Relaxed structures: amorphous SiO2/HfO2 with an oxide layer of 75% Ge and 25% Ga

Each slab has the added oxide between SiO2 below and HfO2 above. Learned potentials melted, quenched and relaxed it. DFT then relaxed only its middle, for up to 12 steps.

A slab (Ga2Ge6Hf24O111Si24), relaxed in r2SCAN:
167
Lattice="10.5 0 0 0 10.5 0 0 0 29" pbc="T T F"
O 4.412 6.795 5.248
O 7.144 5.593 5.349
O 6.762 8.245 5.387
O 9.366 8.758 5.396
O 7.743 0.365 5.582
O 1.712 7.989 5.578
O 9.973 4.476 5.83
O 1.966 5.513 5.784
Si 6.051 6.814 5.763
Si 2.872 6.86 5.968
Si 7.913 9.271 5.976
O 7.751 3.126 6.127
Si 8.308 4.665 6.153
Si 0.274 8.526 6.216
O 5.55 1.588 6.257
Si 7.18 1.645 6.457
Si 0.908 4.649 6.69
O 0.64 10.018 6.707
O 3.124 0.401 6.808
O 1.903 3.441 7.213
Si 4.538 0.977 7.375
O 5.881 6.712 7.375
O 10.245 7.582 7.415
O 8.402 5.485 7.55
O 3.268 7.054 7.546
O 7.734 9.245 7.625
Si 1.796 0.036 7.678
O 4.245 4.676 7.75
O 7.498 1.3 8.035
O 0.429 5.288 8.122
Si 4.544 6.226 8.133
Si 3.195 3.532 8.225
Si 9.655 6.299 8.2
O 5.365 10.351 8.226
O 4.045 2.17 8.333
O 1.057 1.199 8.573
Si 6.973 10.341 8.584
O 2.264 9.379 8.724
O 2.426 3.372 9.679
O 9.256 6.331 9.716
O 4.738 6.654 9.713
Si 1.671 1.928 9.906
O 7.188 10.158 10.158
Si 2.453 9.691 10.293
O 2.687 0.789 10.525
O 3.641 8.825 10.812
O 0.501 2.127 10.983
Si 4.606 7.609 11.047
Si 8.524 6.466 11.123
O 0.893 7.918 11.056
O 8.33 8.055 11.115
O 1.074 9.386 11.137
O 7.246 5.542 11.323
Si 7.297 9.195 11.459
O 5.908 8.389 11.628
O 3.949 6.677 12.204
O 4.708 3.626 12.273
O 9.678 6.266 12.263
Si 0.313 7.384 12.525
Si 0.493 2.26 12.591
Ga 6.219 4.733 12.619
O 7.996 10.024 12.698
O 10.094 3.576 12.872
Ge 3.717 2.477 13.031
O 1.989 2.723 13.126
O 3.71 0.685 13.182
O 10.336 0.872 13.19
O 1.49 6.607 13.324
O 10.254 8.675 13.302
O 7.289 3.458 13.43
Si 9.429 10.052 13.525
Si 3.076 6.72 13.588
O 6.124 6.006 13.937
Ge 8.867 3.922 14.061
O 3.327 8.164 14.335
O 3.538 5.556 14.649
O 4.306 2.41 14.874
Ge 3.64 0.707 14.964
O 8.918 5.381 14.98
O 9.134 10.004 15.137
O 9.162 2.501 15.18
Ge 5.17 5.813 15.349
Ge 6.351 2.624 15.356
O 4.608 9.967 15.693
O 2.191 0.834 15.927
Si 3.865 8.503 15.863
O 6.675 1.007 16.303
O 4.972 7.366 16.273
O 7.544 8.075 16.313
O 5.754 4.584 16.438
Si 8.875 8.993 16.364
Ga 9.509 6.046 16.561
O 10.082 7.86 16.576
Ge 9.565 2.915 16.775
O 0.069 4.342 16.885
O 2.751 8.672 17.029
O 8.576 9.894 17.743
Hf 1.718 0.863 17.831
O 10.46 1.945 17.943
O 8.151 2.892 17.876
O 8.113 5.901 17.882
Hf 6.738 7.746 18.09
Hf 6.76 0.821 18.189
O 2.555 2.751 18.176
O 2.709 6.061 18.156
O 5.568 2.555 18.328
O 5.739 9.546 18.301
O 0.203 6.188 18.397
Hf 1.46 7.818 18.362
O 0.656 9.709 18.357
Hf 6.631 4.371 18.468
O 5.603 6.137 18.488
Hf 1.558 4.481 18.557
O 3.108 0.57 19.226
O 8.175 7.929 19.536
O 8.163 0.881 19.749
Hf 4.072 2.577 19.7
Hf 9.218 6.161 19.747
Hf 9.553 9.728 19.655
Hf 9.32 2.543 19.793
Hf 4.056 6.169 19.77
O 2.94 8.021 19.754
Hf 4.34 9.561 19.815
O 8.137 4.368 19.952
O 0.211 4.204 20.088
O 2.955 4.389 20.053
O 5.381 0.863 20.244
O 5.412 4.296 20.168
O 0.159 7.926 20.188
O 0.167 0.937 20.254
O 5.43 7.843 20.267
O 9.514 2.614 21.846
O 9.512 6.112 21.846
O 9.512 9.613 21.846
O 4.26 2.615 21.87
O 4.259 6.114 21.869
O 4.259 9.613 21.87
O 1.542 2.607 22.055
O 6.787 2.616 22.053
O 1.54 6.109 22.052
O 6.786 6.114 22.054
O 1.541 9.609 22.055
O 6.784 9.614 22.056
Hf 0.427 0.858 22.334
Hf 0.427 4.358 22.331
Hf 0.426 7.859 22.331
Hf 5.671 0.865 22.351
Hf 5.671 4.364 22.352
Hf 5.671 7.863 22.351
Hf 8.264 2.613 23.434
Hf 8.264 6.112 23.433
Hf 8.263 9.612 23.433
Hf 3.007 2.607 23.453
Hf 3.006 6.108 23.451
Hf 3.007 9.608 23.453
O 4.302 0.862 23.826
O 9.554 0.863 23.801
O 4.302 4.362 23.827
O 9.557 4.36 23.802
O 4.302 7.859 23.826
O 9.556 7.863 23.8
O 1.858 0.858 23.874
O 7.116 0.866 23.869
O 1.859 4.358 23.869
O 7.117 4.365 23.87
O 1.859 7.857 23.869
O 7.117 7.863 23.868

A slab (Ga2Ge6Hf24O111Si24), relaxed in r2SCAN:
167
Lattice="10.5 0 0 0 10.5 0 0 0 29" pbc="T T F"
O 4.008 6.889 5.248
O 0.987 2.714 5.386
O 1.86 5.415 5.374
O 1.375 8.033 5.432
O 0.278 0.039 5.578
O 5.607 4.732 5.618
O 6.736 7.254 5.633
Si 2.464 6.873 5.844
O 9.162 8.438 5.786
Si 5.41 6.345 5.942
O 5.872 1.86 5.969
Si 0.933 4.253 6.007
O 9.908 4.815 6.113
Si 0.179 8.973 6.085
Si 1.073 1.298 6.237
O 6.916 9.828 6.231
Si 6.163 3.413 6.435
Si 7.649 8.38 6.423
O 2.594 0.757 6.459
O 7.766 3.491 6.454
Si 6.219 0.589 6.966
Si 8.824 4.387 7.253
O 1.383 4.031 7.537
O 5.21 6.527 7.54
O 2.664 7.051 7.465
O 4.829 0.07 7.662
O 0.377 8.959 7.683
O 0.527 1.597 7.767
Si 3.307 0.58 7.914
O 5.564 3.476 7.936
O 8.032 5.595 7.933
O 7.77 8.082 8.034
O 7.292 1.156 8.078
Si 3.836 6.4 8.392
O 3.392 2.081 8.536
Si 0.557 3.048 8.516
O 9.531 3.603 8.494
O 3.46 4.846 8.514
Si 4.21 3.451 8.8
O 2.446 10.055 8.876
Si 7.875 6.783 8.992
Si 1.04 9.341 9.114
Si 7.047 0.829 9.707
O 3.899 7.095 9.822
O 1.329 3.151 9.901
O 1.458 8.051 9.979
O 6.726 6.466 10.134
O 9.056 6.731 10.166
O 5.969 10.162 10.16
O 0.315 10.326 10.162
O 8.435 0.415 10.361
O 4.392 3.446 10.415
O 6.588 2.182 10.464
Si 2.856 7.863 10.776
Si 9.809 0.584 11.139
Si 7.921 6.234 11.29
O 3.652 9.163 11.31
Si 5.263 2.49 11.365
O 10.163 2.162 11.454
Si 0.982 3.139 11.468
Si 5.033 10.021 11.525
O 8.091 4.653 11.694
O 4.613 1.076 11.83
O 0.647 4.691 11.914
O 2.336 6.936 12.009
O 2.187 2.578 12.351
O 7.797 7.13 12.605
O 9.766 0.001 12.665
O 5.704 3.346 12.675
Si 1.357 5.875 12.732
O 5.82 9.377 12.778
Ge 7.387 3.689 12.963
O 4.971 6.46 12.966
O 8.024 2.117 13.349
Ga 6.263 7.724 13.339
O 0.272 6.729 13.601
O 2.413 5.228 13.803
Ge 9.453 1.272 13.855
Ga 2.042 1.986 14.044
Ge 3.78 6.233 14.147
O 2.549 0.239 14.312
O 0.257 2.237 14.415
O 7.476 4.611 14.431
Si 0.195 7.158 15.148
O 3.663 7.799 15.122
O 6.398 7.228 15.235
O 9.017 0.356 15.326
O 0.587 8.777 15.373
O 2.764 2.773 15.532
O 4.35 5.306 15.614
O 9.263 6.849 15.797
Hf 2.711 9.6 15.757
Hf 7.661 5.746 15.908
O 1.318 6.433 16.041
Ge 10.181 10.06 16.296
Ge 3.784 3.789 16.375
Hf 5.002 7.177 16.746
O 4.1 10.406 16.873
O 1.214 0.177 17.008
O 5.142 2.927 17.103
O 8.203 4.056 17.123
O 6.17 5.618 17.48
O 9.312 9.345 17.579
O 5.979 8.584 17.65
O 2.976 4.547 17.809
O 3.234 7.61 17.794
Hf 1.561 6.134 17.961
O 9.937 1.929 18.292
Ge 9.446 3.651 18.297
O 0.062 4.918 18.319
Hf 4.805 0.822 18.428
Hf 6.455 3.73 18.413
O 6.745 1.58 18.574
O 3.23 1.997 18.794
Hf 1.436 1.065 18.98
O 0.837 7.651 19.18
O 8.148 7.255 19.31
Hf 9.557 8.586 19.359
Hf 6.501 8.367 19.485
O 2.521 9.962 19.459
O 8.238 3.378 19.61
Hf 8.487 1.214 19.657
Hf 3.057 3.993 19.824
O 2.552 5.985 19.812
Hf 3.06 8.056 19.772
O 5.134 3.515 19.921
O 7.888 9.874 19.862
O 1.285 3.013 20.019
O 5.065 7.067 20.018
O 5.225 10.035 19.956
O 10.409 10.475 19.994
O 3.98 1.429 21.666
O 9.231 1.432 21.655
O 3.98 4.928 21.666
O 9.234 4.934 21.652
O 3.977 8.436 21.667
O 9.23 8.443 21.652
O 1.262 1.433 21.858
O 6.508 1.43 21.86
O 1.263 4.93 21.854
O 6.508 4.933 21.852
O 1.26 8.435 21.859
O 6.506 8.433 21.853
Hf 0.148 3.181 22.137
Hf 5.395 3.181 22.146
Hf 0.149 6.682 22.135
Hf 5.394 6.682 22.147
Hf 0.146 10.185 22.14
Hf 5.392 10.182 22.149
Hf 7.986 1.431 23.243
Hf 7.985 4.933 23.237
Hf 7.983 8.433 23.238
Hf 2.732 1.43 23.252
Hf 2.731 4.928 23.25
Hf 2.73 8.432 23.253
O 4.028 3.178 23.622
O 9.279 3.184 23.608
O 4.029 6.68 23.622
O 9.281 6.685 23.605
O 4.028 10.181 23.628
O 9.28 10.185 23.615
O 1.584 3.182 23.673
O 6.839 3.185 23.668
O 1.587 6.679 23.668
O 6.84 6.684 23.666
O 1.584 10.183 23.673
O 6.838 10.18 23.671

A slab (Ga2Ge6Hf24O111Si24), relaxed in r2SCAN:
167
Lattice="10.5 0 0 0 10.5 0 0 0 29" pbc="T T F"
O 7.545 0.778 5.166
O 10.329 0.141 5.282
O 1.851 8.677 5.394
O 4.796 1.503 5.51
O 2.401 5.958 5.612
O 2.276 0.732 5.66
O 6.737 3.185 5.678
Si 8.825 0.057 5.895
Si 6.364 1.635 5.923
O 4.416 7.71 5.895
O 8.548 8.969 5.89
Si 2.773 7.508 6.048
Si 1.202 10.078 5.988
O 6.147 5.694 6.09
O 2.776 3.269 6.17
Si 3.366 1.736 6.277
O 0.393 4.509 6.626
Si 2.027 4.667 6.58
Si 6.69 4.343 6.791
O 9.346 6.672 6.831
Si 5.548 6.995 6.852
Si 8.456 7.984 7.156
O 8.212 4.478 7.333
O 8.913 0.657 7.427
Si 9.656 5.201 7.442
O 6.854 7.806 7.364
O 6.475 1.238 7.506
O 2.497 7.604 7.647
O 0.888 9.844 7.578
O 3.584 1.217 7.793
O 5.593 3.934 7.933
O 2.55 5.073 8.068
O 4.798 6.534 8.212
Si 7.773 1.135 8.489
O 9.142 8.653 8.46
Si 3.217 6.475 8.558
Si 0.05 9.358 8.88
O 10.115 5.268 8.989
O 8.247 2.533 9.165
Si 3.914 1.062 9.368
Si 5.314 3.689 9.509
O 5.129 2.09 9.737
O 7.436 0.198 9.764
O 0.847 8.274 9.789
O 10.256 0.082 9.907
O 4.441 10.085 9.883
O 3.958 4.3 10.117
O 3.039 6.818 10.082
O 2.624 1.351 10.297
O 6.622 4.31 10.258
Si 7.87 3.312 10.551
Si 10.383 5.027 10.563
O 1.378 4.467 10.845
O 9.2 4.043 11.101
Si 7.358 0.624 11.344
Si 0.594 7.818 11.333
Si 2.914 4.297 11.37
O 10.265 6.435 11.354
Si 10.215 0.025 11.537
Si 4.698 9.757 11.462
O 7.212 2.226 11.558
Si 3.327 7.075 11.636
O 4.512 8.172 11.803
Si 2.471 1.376 11.979
O 6.169 10.222 11.956
O 8.762 0.401 12.098
O 0.873 0.993 12.089
O 10.311 9.001 12.068
O 2.953 2.934 12.224
O 1.967 7.73 12.181
O 3.648 0.188 12.341
O 3.446 5.579 12.271
O 2.379 1.292 13.938
O 5.152 1.423 14.597
Ge 3.754 0.434 14.695
O 4.039 9.206 14.695
O 1.821 7.214 15.229
O 0.795 9.963 15.225
Ge 1.207 1.128 15.301
O 7.503 2.581 15.545
O 5.29 4.11 15.503
O 0.275 2.514 15.586
Ge 3.334 7.964 15.723
Ge 5.792 2.458 15.862
O 9.049 8.363 15.999
O 4.532 6.765 16.182
O 2.803 0.893 16.286
O 2.643 4.473 16.28
Hf 0.552 8.331 16.351
O 9.754 4.754 16.475
Ge 4.24 5.052 16.491
Ge 8.179 9.755 16.499
O 6.568 10.343 16.487
O 9.372 0.566 16.68
Hf 9.017 2.789 16.666
Ga 1.041 5.026 16.775
O 2.631 8.768 17.118
O 5.314 2.045 17.506
O 0.576 6.689 17.719
Hf 2.523 0.102 18.237
O 8.08 4.011 18.192
O 4.786 4.81 18.196
O 0.61 9.354 18.252
O 0.907 1.377 18.356
O 8.046 1.569 18.409
O 0.694 4.122 18.446
O 7.766 6.602 18.437
O 8.031 9.482 18.359
Hf 6.226 0.435 18.531
O 4.462 9.923 18.514
Hf 9.506 5.503 18.596
Hf 9.709 0.394 18.854
Ga 6.268 5.673 18.915
O 3.071 1.847 19.369
Hf 4.464 3.225 19.748
Hf 1.195 2.872 19.832
O 2.748 7.195 19.767
O 5.865 7.223 19.835
Hf 7.954 2.961 19.935
Hf 0.982 8.078 19.862
Hf 7.868 8.16 19.886
Hf 4.278 8.427 19.916
O 6.058 1.917 19.993
O 9.705 7.109 19.951
O 9.779 1.923 20.195
O 2.471 9.701 20.225
O 6.271 4.436 20.301
O 6.304 9.667 20.308
O 2.744 4.179 20.371
O 9.439 4.481 20.358
O 9.62 9.593 20.387
O 0.911 3.23 21.98
O 4.412 3.23 21.977
O 7.914 3.232 21.976
O 0.904 8.482 21.973
O 4.413 8.48 21.973
O 7.923 8.482 21.973
O 0.911 0.509 22.167
O 4.412 0.505 22.169
O 7.914 0.508 22.164
O 0.909 5.756 22.169
O 4.41 5.755 22.17
O 7.911 5.758 22.165
Hf 2.659 4.641 22.463
Hf 6.162 4.642 22.459
Hf 9.659 4.639 22.46
Hf 2.659 9.894 22.456
Hf 6.165 9.893 22.454
Hf 9.662 9.889 22.458
Hf 0.911 1.975 23.562
Hf 4.412 1.977 23.559
Hf 7.914 1.975 23.558
Hf 0.908 7.228 23.557
Hf 4.412 7.228 23.556
Hf 7.913 7.228 23.555
O 2.662 3.27 23.935
O 6.163 3.269 23.93
O 9.658 3.267 23.934
O 2.658 8.521 23.924
O 6.164 8.52 23.924
O 9.662 8.519 23.936
O 2.661 0.829 23.983
O 6.163 0.828 23.982
O 9.662 0.824 23.985
O 2.66 6.081 23.985
O 6.162 6.08 23.983
O 9.659 6.076 23.985

A slab (Ga2Ge6Hf24O111Si24), relaxed in r2SCAN:
167
Lattice="10.5 0 0 0 10.5 0 0 0 29" pbc="T T F"
O 3.939 5.173 5.301
O 6.318 6.711 5.278
O 1.421 1.264 5.532
O 8.316 8.392 5.457
O 9.181 1.003 5.598
O 1.202 4.577 5.597
O 3.978 0.631 5.733
O 0.269 9.429 5.733
O 8.992 4.563 5.795
O 10.44 6.802 5.804
O 5.67 9.144 5.765
O 6.534 1.057 5.957
Si 5.37 5.598 5.97
Si 6.825 8.054 6.04
Si 0.126 0.5 6.116
O 6.305 4.277 6.126
Si 2.709 4.539 6.189
Si 9.786 8.22 6.163
Si 10.389 5.257 6.277
Si 5.329 0.082 6.407
Si 2.78 1.459 6.401
O 3.137 3.019 6.486
Si 7.97 1.132 6.68
Si 7.769 4.099 6.785
O 8.038 2.604 7.315
O 4.993 6.322 7.371
O 2.613 5.385 7.573
O 0.086 0.824 7.728
O 7.034 8.044 7.668
O 9.595 8.329 7.779
O 8.042 10.459 7.792
O 2.591 0.856 7.902
O 10.423 5.112 7.912
O 5.168 0.045 8.03
O 7.86 4.992 8.134
Si 3.793 6.082 8.414
Si 8.206 8.943 8.357
Si 1.27 0.757 8.829
Si 9.235 4.966 9.004
O 3.286 7.431 9.099
O 4.5 4.859 9.306
Si 5.04 0.33 9.627
O 0.898 9.871 9.606
O 5.043 1.966 9.775
O 9.127 6.304 9.941
O 8.341 8.947 9.902
O 1.532 1.873 10.03
O 8.956 3.653 9.966
O 3.683 9.997 10.03
Si 4.875 3.57 10.242
Si 3.485 8.413 10.381
O 6.116 10.06 10.647
Si 8.756 7.638 10.769
O 6.362 3.924 10.899
O 3.47 3.505 11.073
O 4.808 7.836 11.104
Si 0.81 9.205 11.08
Si 2.072 2.703 11.347
Si 7.95 3.635 11.299
O 2.157 8.315 11.284
O 10.113 8.178 11.42
O 7.378 7.626 11.639
Si 6.104 8.683 11.592
O 0.85 3.704 11.752
O 8.792 4.738 12.192
O 0.702 10.404 12.159
O 7.901 2.365 12.319
O 2.571 1.855 12.672
Si 10.337 4.544 12.72
O 0.468 6.057 12.839
O 5.858 9.055 13.149
O 5.232 1.612 13.449
Si 3.746 2.156 13.775
O 2.908 9.725 13.827
Ge 1.183 10.076 13.802
Hf 7.077 1.915 14.072
O 3.809 3.758 14.09
O 10.259 3.889 14.181
O 0.198 8.64 14.191
Ge 0.483 6.976 14.314
O 4.434 6.72 14.647
Ge 5.523 8.088 14.579
O 0.722 0.804 14.912
O 7.078 7.401 14.967
O 3.332 1.402 15.198
O 8.168 0.748 15.303
O 1.606 6.049 15.332
O 9.627 6.317 15.315
O 6.769 3.291 15.367
Hf 3.455 5.147 15.384
Ge 3.426 9.988 15.544
O 5.071 9.389 15.679
Hf 0.13 4.488 16.032
O 2.224 8.823 16.147
O 1.98 3.708 16.158
Ge 8.198 6.94 16.179
Hf 1.598 1.723 16.486
O 10.043 2.635 16.547
Ge 9.1 1.115 16.709
Ga 6.421 4.128 16.913
O 4.638 4.766 17.026
O 7.754 5.45 17.013
O 8.706 8.233 17.182
O 3.004 0.334 17.287
O 0.071 0.378 17.464
O 10.086 5.028 17.95
Hf 2.185 8.953 18.129
O 5.3 1.447 18.222
O 8.218 1.372 18.207
O 3.981 8.223 18.307
O 1.728 2.231 18.547
O 0.596 7.809 18.533
O 6.625 3.978 18.763
O 2.4 5.372 18.784
Ga 0.766 6.027 19.034
Hf 4.207 4.791 19.092
Hf 8.94 8.287 19.146
Hf 3.48 1.198 19.174
Hf 8.428 4.84 19.212
O 7.151 9.514 19.157
O 7.328 6.938 19.289
Hf 6.646 0.921 19.429
Hf 0.139 1.264 19.427
Hf 5.597 8.189 19.471
O 1.898 10.401 19.571
O 9.501 3.081 19.901
O 4.062 3.011 19.955
O 4.703 6.436 19.999
O 9.644 6.417 19.975
O 9.628 10.063 19.95
O 4.751 10.17 19.98
O 0.572 1.281 21.576
O 5.822 1.282 21.578
O 0.573 4.791 21.573
O 5.823 4.787 21.577
O 0.574 8.288 21.575
O 5.823 8.288 21.577
O 3.295 1.291 21.771
O 8.544 1.292 21.771
O 3.295 4.791 21.772
O 8.544 4.791 21.77
O 3.295 8.29 21.77
O 8.546 8.289 21.771
Hf 4.409 3.041 22.064
Hf 9.658 3.042 22.06
Hf 4.41 6.542 22.061
Hf 9.661 6.541 22.058
Hf 4.411 10.04 22.06
Hf 9.661 10.041 22.058
Hf 1.825 1.288 23.16
Hf 7.075 1.288 23.162
Hf 1.824 4.79 23.159
Hf 7.075 4.79 23.162
Hf 1.824 8.289 23.16
Hf 7.076 8.289 23.161
O 0.532 3.042 23.529
O 5.782 3.04 23.535
O 0.531 6.542 23.532
O 5.782 6.544 23.533
O 0.531 10.04 23.532
O 5.782 10.041 23.533
O 2.972 3.04 23.587
O 8.223 3.042 23.587
O 2.972 6.54 23.585
O 8.224 6.538 23.586
O 2.972 10.04 23.584
O 8.223 10.039 23.584

A slab (Ga2Ge6Hf24O111Si24), relaxed in r2SCAN:
167
Lattice="10.5 0 0 0 10.5 0 0 0 29" pbc="T T F"
O 1.486 5.811 5.142
O 1.448 0.438 5.436
O 2.027 2.975 5.398
O 0.643 8.482 5.498
O 9.312 0.175 5.816
O 3.98 1.221 5.813
O 10.128 4.132 5.895
Si 1.259 4.335 5.855
O 6.756 0.891 5.979
Si 2.407 1.551 6.132
Si 1.515 7.2 6.051
O 5.111 9.277 6.059
Si 0.287 9.986 6.058
O 3.102 7.544 6.265
Si 5.26 0.381 6.384
Si 8.188 0.898 6.791
Si 4.492 8.036 6.943
O 8.543 2.497 7.117
O 7.865 5.227 7.071
O 5.612 6.841 7.138
Si 9.067 4.085 7.15
O 1.867 4.511 7.358
O 0.76 6.857 7.457
O 0.387 9.993 7.681
O 2.063 1.444 7.762
Si 6.961 6.324 7.937
O 5.217 0.581 7.984
O 8.077 10.421 8.136
Si 0.943 5.465 8.278
O 10.018 4.666 8.401
O 7.754 7.709 8.37
O 4.125 8.691 8.4
Si 0.948 0.635 8.682
Si 7.756 9.178 9.125
Si 4.861 9.972 9.093
O 6.433 5.41 9.186
O 10.45 1.844 9.273
O 8.132 3.345 9.6
O 1.635 5.524 9.73
O 6.268 9.446 9.705
O 1.389 10.354 10.01
Si 9.419 2.603 10.322
Si 7.144 4.453 10.275
O 2.142 7.872 10.338
O 3.885 10.205 10.333
O 8.811 9.32 10.356
Si 2.517 9.398 10.701
Si 1.429 6.554 10.969
O 8.754 1.391 11.159
O 6.12 3.621 11.222
O 7.96 5.456 11.234
O 10.324 6.497 11.255
O 9.964 3.779 11.366
Si 8.826 10.348 11.64
O 2.112 1.877 11.929
Si 9.434 5.275 11.874
O 2.357 9.476 12.281
O 2.016 6.142 12.419
Ga 1.252 0.396 12.535
O 7.522 9.989 12.527
O 10.119 10.218 12.601
Si 6.018 3.245 12.788
O 4.766 2.217 12.893
Si 3.16 2.117 13.131
O 4.432 6.849 13.133
O 7.306 2.559 13.498
O 9.252 5.457 13.487
O 5.961 4.676 13.617
O 7.048 7.157 13.718
O 2.786 3.504 13.833
Ge 2.812 6.738 13.842
Si 5.697 6.279 13.923
O 2.728 0.781 14.073
Hf 6.979 9.389 14.256
O 5.021 9.435 14.376
O 2.373 8.254 14.579
Ge 8.676 6.559 14.762
Ge 3.358 9.716 14.751
Si 7.831 2.066 14.959
O 9.444 2.112 15.115
O 2.676 5.636 15.212
O 8.504 8.384 15.249
O 7.334 0.558 15.257
Si 3.04 4.037 15.337
O 5.351 6.207 15.514
O 10.323 6.788 15.544
O 4.582 3.682 15.774
Ge 6.06 4.634 16.03
O 7.165 3.098 16.116
O 7.742 5.767 16.086
O 0.114 9.922 16.211
O 2.077 3.223 16.313
Ge 10.059 8.292 16.405
O 3.074 10.061 16.4
Ga 10.14 1.153 16.468
O 6.167 4.732 17.831
O 0.944 8.09 17.81
O 0.936 1.314 17.851
O 8.93 1.519 17.897
O 8.979 7.934 17.852
O 3.446 4.821 18.129
Hf 2.269 10.003 18.144
O 3.416 1.335 18.247
O 0.938 4.83 18.157
O 3.448 8.119 18.188
O 6.475 8.464 18.236
O 6.434 0.994 18.308
Hf 7.464 2.943 18.334
Hf 2.163 3.051 18.28
O 8.631 4.68 18.316
Hf 7.509 6.449 18.251
Hf 2.171 6.458 18.439
Ge 7.059 9.973 18.93
Hf 10.091 1.282 19.576
Hf 4.772 4.733 19.595
Hf 10.105 4.742 19.641
O 5.938 6.447 19.628
Hf 10.104 8.198 19.579
O 0.606 9.973 19.627
Hf 4.743 1.276 19.673
O 5.922 3.021 19.681
Hf 4.766 8.187 19.651
O 0.684 2.953 19.811
O 0.734 6.567 19.928
O 8.555 9.967 19.884
O 8.633 6.592 20.015
O 3.359 9.962 20.001
O 8.615 2.851 20.077
O 3.42 3.056 20.093
O 3.41 6.46 20.115
O 5.824 9.96 20.195
O 4.505 1.231 21.735
O 9.752 1.241 21.723
O 4.509 4.734 21.732
O 9.754 4.738 21.726
O 4.509 8.226 21.738
O 9.756 8.235 21.727
O 1.978 1.226 21.919
O 7.224 1.241 21.927
O 1.978 4.726 21.921
O 7.227 4.743 21.931
O 1.982 8.225 21.926
O 7.227 8.238 21.93
Hf 3.095 2.978 22.212
Hf 8.34 2.991 22.211
Hf 3.097 6.474 22.216
Hf 8.342 6.49 22.216
Hf 3.095 9.977 22.217
Hf 8.339 9.99 22.21
Hf 0.505 1.229 23.307
Hf 5.756 1.236 23.32
Hf 0.506 4.727 23.31
Hf 5.756 4.736 23.322
Hf 0.507 8.227 23.311
Hf 5.758 8.234 23.325
O 1.654 2.975 23.733
O 4.462 2.986 23.689
O 6.905 2.987 23.742
O 9.712 2.986 23.683
O 1.651 6.474 23.735
O 4.459 6.478 23.697
O 6.904 6.49 23.748
O 9.71 6.484 23.689
O 1.65 9.976 23.734
O 4.459 9.983 23.696
O 6.902 9.988 23.739
O 9.709 9.99 23.681
